Relaxed structures: Au2SnGeAs2

In Au2SnGeAs2, every Au atom was replaced by Li, Ag or In. Each began in the structure of Au2SnGeAs2, and the atoms and the lattice relaxed within its symmetry.

Ag2SnGeAs2 (P1), relaxed in r2SCAN (GPAW):
6
Lattice="-3.7695 3.2867 0.1247 -3.7218 -3.216 0.0412 -2.9915 0.1 5.8883" pbc="T T T"
Ge -2.426 -0.755 0.601
Ag -6.443 0.145 1.636
As -2.68 0.921 2.433
As -7.916 1.023 3.525
Ag -4.094 0.056 4.431
Sn -7.892 -0.693 5.538

In2SnGeAs2 (P1), relaxed in r2SCAN (GPAW):
6
Lattice="-3.3382 3.2592 0.4116 -3.3125 -3.2395 0.4338 -3.1402 -0.0276 7.5506" pbc="T T T"
Ge -2.141 -0.762 1.299
In -6.127 -0.038 2.426
As -2.607 0.771 3.207
As -7.065 0.795 5.208
In -3.851 0.072 5.627
Sn -7.582 -0.675 7.421

Ag2SnGeAs2 (P1), held on the lattice of Au2SnGeAs2, relaxed in PBEsol (our DFT code):
6
Lattice="-3.7763 3.1973 0.089 -3.7722 -3.1936 0.0188 -2.9707 0.0648 5.7397" pbc="T T T"
Ge -2.398 -0.783 0.579
Ag -6.547 0.064 1.518
As -2.709 0.888 2.378
As -7.983 0.946 3.365
Ag -4.065 0.013 4.318
Sn -7.856 -0.739 5.387

Ag2SnGeAs2 (P1), held on the lattice of Au2SnGeAs2, relaxed in r2SCAN (GPAW):
6
Lattice="-3.8692 3.2027 0.061 -3.8596 -3.1923 0.0004 -3.0061 0.0586 5.7548" pbc="T T T"
Ge -2.515 -0.766 0.54
Ag -6.637 0.081 1.515
As -2.71 0.872 2.385
As -8.173 0.924 3.333
Ag -4.163 0.013 4.307
Sn -8.006 -0.733 5.37
